Relaxed structures: P-4m2 HgCdTe2(100) [zincblende (110)] on Pnma YScO3(001)

3 cells of HgCdTe2(100) on 2 of YScO3(001), with [011] along [010]; the film is strained by +1.1% and −1.6% in the plane and +0.5% along its normal. The learned potential PET-MAD placed the film on the substrate, for up to three pairs of terminations. DFT then relaxed up to 6 Å on each side of the interface, with the rest of the substrate held and the rest of the film rigid, and the same atoms of each slab alone.

The strained slab of P-4m2 HgCdTe2(100) [zincblende (110)] alone (15 Cd, 15 Hg and 30 Te atoms), relaxed in r2SCAN+rVV10:
60
Lattice="0 7.8883 0 -11.4296 0 0 0 0 34.56" pbc="T T F"
Te -2.417 1.619 6.644
Te -6.227 4.248 6.644
Te -10.036 6.877 6.644
Cd -11.204 1.374 7.467
Cd -3.585 4.004 7.467
Cd -7.394 6.633 7.467
Hg -3.244 0.508 9.071
Hg -7.054 3.138 9.071
Hg -10.864 5.767 9.071
Te -6.115 0.443 9.24
Te -9.925 3.072 9.24
Te -2.305 5.702 9.24
Cd -10.938 1.728 11.498
Te -2.341 1.714 11.501
Te -6.151 4.343 11.501
Cd -3.318 4.358 11.498
Te -9.961 6.973 11.501
Cd -7.128 6.987 11.498
Te -6.174 0.402 13.815
Hg -3.342 0.429 13.819
Te -9.984 3.031 13.815
Hg -7.151 3.059 13.819
Hg -10.961 5.688 13.819
Te -2.364 5.66 13.815
Cd -10.938 1.728 16.131
Te -2.341 1.714 16.134
Te -6.151 4.343 16.134
Cd -3.318 4.358 16.131
Te -9.961 6.973 16.134
Cd -7.128 6.987 16.131
Te -6.174 0.402 18.448
Te -9.984 3.031 18.448
Te -2.364 5.66 18.448
Hg -3.342 0.429 18.452
Hg -7.151 3.059 18.452
Hg -10.961 5.688 18.452
Cd -10.938 1.728 20.764
Te -2.341 1.714 20.768
Te -6.151 4.343 20.768
Cd -3.318 4.358 20.764
Te -9.961 6.973 20.768
Cd -7.128 6.987 20.764
Te -6.174 0.402 23.081
Hg -3.342 0.429 23.086
Te -9.984 3.031 23.081
Hg -7.151 3.059 23.086
Hg -10.961 5.688 23.086
Te -2.364 5.66 23.081
Te -2.313 1.768 25.372
Te -6.123 4.398 25.372
Te -9.933 7.027 25.372
Cd -10.897 1.797 25.472
Cd -3.277 4.427 25.472
Cd -7.087 7.056 25.472
Hg -3.618 0.065 27.128
Hg -7.428 2.694 27.128
Hg -11.238 5.324 27.128
Te -6.261 0.294 27.926
Te -10.071 2.924 27.926
Te -2.451 5.553 27.926

The interface (15 Cd, 15 Hg, 84 O, 28 Sc, 30 Te and 28 Y atoms), relaxed in r2SCAN+rVV10:
200
Lattice="0 7.8883 0 -11.4296 0 0 0 0 56" pbc="T T F"
O -9.337 0.181 7.447
O -3.622 0.181 7.447
O -9.34 3.762 7.443
O -3.625 3.762 7.443
O -11.103 5.915 7.712
O -5.389 5.915 7.712
Y -8.353 1.974 8.183
Y -2.638 1.974 8.183
Sc -11.206 3.983 8.227
Sc -5.491 3.983 8.227
Y -8.82 5.918 8.215
Y -3.105 5.918 8.215
Sc -11.205 7.848 8.233
Sc -5.49 7.848 8.233
O -6.083 1.972 8.479
O -0.369 1.972 8.479
O -7.368 4.486 9.3
O -1.653 4.486 9.3
O -7.363 7.343 9.302
O -1.648 7.343 9.302
O -10.348 4.363 9.99
O -4.633 4.363 9.99
O -10.343 7.458 9.99
O -4.629 7.458 9.99
O -8.898 1.971 10.258
O -3.183 1.971 10.258
Y -6.072 5.912 10.768
Y -0.357 5.912 10.768
Sc -8.53 3.961 10.935
Sc -2.815 3.961 10.935
Sc -8.528 7.87 10.935
Sc -2.813 7.87 10.935
Y -11.048 1.973 11.045
Y -5.333 1.973 11.045
O -8.233 5.916 11.636
O -2.518 5.916 11.636
O -6.818 0.572 11.975
O -1.103 0.572 11.975
O -6.818 3.376 11.974
O -1.103 3.376 11.974
O -9.674 0.532 12.607
O -3.959 0.532 12.607
O -9.674 3.413 12.607
O -3.959 3.413 12.607
O -11.104 5.916 12.93
O -5.389 5.916 12.93
Y -8.208 1.972 13.53
Y -2.494 1.972 13.53
Sc -5.715 0 13.632
Sc 0 0 13.632
Sc -5.715 3.944 13.632
Sc 0 3.944 13.632
Y -8.936 5.916 13.735
Y -3.221 5.916 13.735
O -6.041 1.972 14.335
O -0.326 1.972 14.335
O -7.471 4.476 14.658
O -1.756 4.476 14.658
O -7.471 7.357 14.658
O -1.756 7.357 14.658
O -10.328 4.476 15.316
O -4.613 4.476 15.316
O -10.328 7.357 15.316
O -4.613 7.357 15.316
O -8.898 1.972 15.639
O -3.183 1.972 15.639
Y -6.079 5.916 16.238
Y -0.364 5.916 16.238
Sc -8.572 0 16.341
Sc -2.857 0 16.341
Sc -8.572 3.944 16.341
Sc -2.857 3.944 16.341
Y -11.066 1.972 16.443
Y -5.351 1.972 16.443
O -8.246 5.916 17.043
O -2.531 5.916 17.043
O -6.816 0.532 17.366
O -1.102 0.532 17.366
O -6.816 3.413 17.366
O -1.102 3.413 17.366
O -9.674 0.532 18.024
O -3.959 0.532 18.024
O -9.674 3.413 18.024
O -3.959 3.413 18.024
O -11.104 5.916 18.347
O -5.389 5.916 18.347
Y -8.208 1.972 18.947
Y -2.494 1.972 18.947
Sc -5.715 0 19.049
Sc 0 0 19.049
Sc -5.715 3.944 19.049
Sc 0 3.944 19.049
Y -8.936 5.916 19.152
Y -3.221 5.916 19.152
O -6.041 1.972 19.751
O -0.326 1.972 19.751
O -7.471 4.476 20.075
O -1.756 4.476 20.075
O -7.471 7.357 20.075
O -1.756 7.357 20.075
O -10.283 4.496 20.699
O -4.611 4.522 20.712
O -10.272 7.287 20.689
O -4.637 7.407 20.753
O -8.921 1.967 21.082
O -3.144 1.961 21.063
Y -6.059 5.946 21.641
Sc -2.834 0.022 21.739
Sc -8.608 3.935 21.731
Y -0.38 5.899 21.679
Sc -8.631 7.884 21.747
Sc -2.876 3.923 21.758
Y -5.335 1.896 21.856
Y -11.103 2.03 21.925
O -2.597 5.919 22.398
O -0.961 3.744 22.54
O -8.213 5.898 22.458
O -0.955 0.245 22.56
O -6.813 0.506 22.798
O -6.871 3.289 22.824
O -4.131 3.268 23.29
O -9.789 0.618 23.409
O -3.982 0.398 23.473
O -9.749 3.472 23.473
O -5.418 5.86 23.93
O -11.093 5.944 24.104
Y -8.293 1.997 24.306
Sc -0.203 0.082 24.366
Sc -5.845 3.876 24.442
Sc -0.395 3.956 24.447
Y -8.811 5.77 24.525
Y -3.177 6.063 24.451
Sc -5.916 7.835 24.512
O -0.653 2.012 24.682
Y -2.97 1.975 24.758
O -2.334 4.178 25.085
O -7.735 7.574 25.201
O -5.477 1.943 25.282
O -7.648 4.084 25.294
O -1.994 7.682 25.369
Te -4.632 6.872 27.393
Te -8.567 1.637 27.489
Te -0.255 4.639 27.509
Hg -5.795 1.614 27.625
Hg -1.826 6.954 27.615
Hg -9.028 4.159 28.308
Cd -1.499 3.304 29.637
Te -4.384 3.01 29.654
Te -0.762 0.576 29.764
Cd -5.234 5.656 29.829
Cd -9.416 0.523 29.897
Te -8.034 5.97 30.045
Te -8.234 1.832 32.1
Hg -5.402 1.86 32.104
Hg -9.212 4.489 32.104
Te -0.614 4.462 32.1
Te -4.424 7.091 32.1
Hg -1.592 7.119 32.104
Cd -9.189 0.53 34.416
Te -0.592 0.515 34.42
Te -4.402 3.145 34.42
Cd -1.569 3.159 34.416
Te -8.211 5.774 34.42
Cd -5.379 5.789 34.416
Te -8.234 1.832 36.733
Hg -5.402 1.86 36.738
Hg -9.212 4.489 36.738
Te -0.614 4.462 36.733
Te -4.424 7.091 36.733
Hg -1.592 7.119 36.738
Cd -9.189 0.53 39.05
Cd -1.569 3.159 39.05
Cd -5.379 5.789 39.05
Te -0.592 0.515 39.053
Te -4.402 3.145 39.053
Te -8.211 5.774 39.053
Te -8.234 1.832 41.367
Hg -5.402 1.86 41.371
Hg -9.212 4.489 41.371
Te -0.614 4.462 41.367
Te -4.424 7.091 41.367
Hg -1.592 7.119 41.371
Cd -9.189 0.53 43.683
Te -0.592 0.515 43.687
Te -4.402 3.145 43.687
Cd -1.569 3.159 43.683
Te -8.211 5.774 43.687
Cd -5.379 5.789 43.683
Te -8.181 1.87 45.949
Te -0.561 4.499 45.949
Te -4.371 7.129 45.949
Hg -5.309 1.939 46.115
Hg -9.118 4.568 46.115
Hg -1.499 7.198 46.115
Cd -9.456 0.178 47.735
Cd -1.837 2.807 47.735
Cd -5.646 5.436 47.735
Te -0.681 0.403 48.553
Te -4.491 3.032 48.553
Te -8.301 5.662 48.553

The strained slab of P-4m2 HgCdTe2(100) [zincblende (110)] alone (15 Cd, 15 Hg and 30 Te atoms), relaxed in r2SCAN+rVV10:
60
Lattice="0 7.8883 0 -11.4296 0 0 0 0 34.56" pbc="T T F"
Te -8.35 1.749 6.652
Te -0.731 4.378 6.652
Te -4.54 7.008 6.652
Hg -5.721 1.497 7.464
Hg -9.532 4.126 7.464
Hg -1.912 6.756 7.465
Cd -9.191 0.605 9.072
Cd -1.571 3.235 9.072
Cd -5.381 5.864 9.072
Te -0.604 0.58 9.211
Te -4.413 3.209 9.211
Te -8.223 5.838 9.211
Te -8.276 1.837 11.472
Hg -5.444 1.864 11.476
Hg -9.254 4.494 11.476
Te -0.656 4.466 11.472
Te -4.466 7.096 11.472
Hg -1.634 7.123 11.476
Cd -9.231 0.534 13.788
Te -0.634 0.52 13.791
Te -4.444 3.149 13.791
Cd -1.611 3.164 13.788
Te -8.253 5.779 13.791
Cd -5.421 5.793 13.788
Te -8.276 1.837 16.105
Hg -5.444 1.864 16.109
Hg -9.254 4.494 16.109
Te -0.656 4.466 16.105
Te -4.466 7.096 16.105
Hg -1.634 7.123 16.109
Cd -9.231 0.534 18.422
Te -0.634 0.52 18.425
Te -4.444 3.149 18.425
Cd -1.611 3.164 18.422
Te -8.253 5.779 18.425
Cd -5.421 5.793 18.422
Te -8.276 1.837 20.739
Hg -5.444 1.864 20.743
Hg -9.254 4.494 20.743
Te -0.656 4.466 20.739
Te -4.466 7.096 20.739
Hg -1.634 7.123 20.743
Cd -9.231 0.534 23.055
Te -0.634 0.52 23.058
Te -4.444 3.149 23.058
Cd -1.611 3.164 23.055
Te -8.253 5.779 23.058
Cd -5.421 5.793 23.055
Te -8.223 1.874 25.321
Te -0.603 4.504 25.321
Te -4.413 7.133 25.321
Hg -5.351 1.943 25.487
Hg -9.161 4.573 25.487
Hg -1.541 7.202 25.487
Cd -9.498 0.182 27.107
Cd -1.879 2.811 27.107
Cd -5.688 5.441 27.107
Te -0.723 0.407 27.925
Te -4.533 3.036 27.925
Te -8.343 5.666 27.925
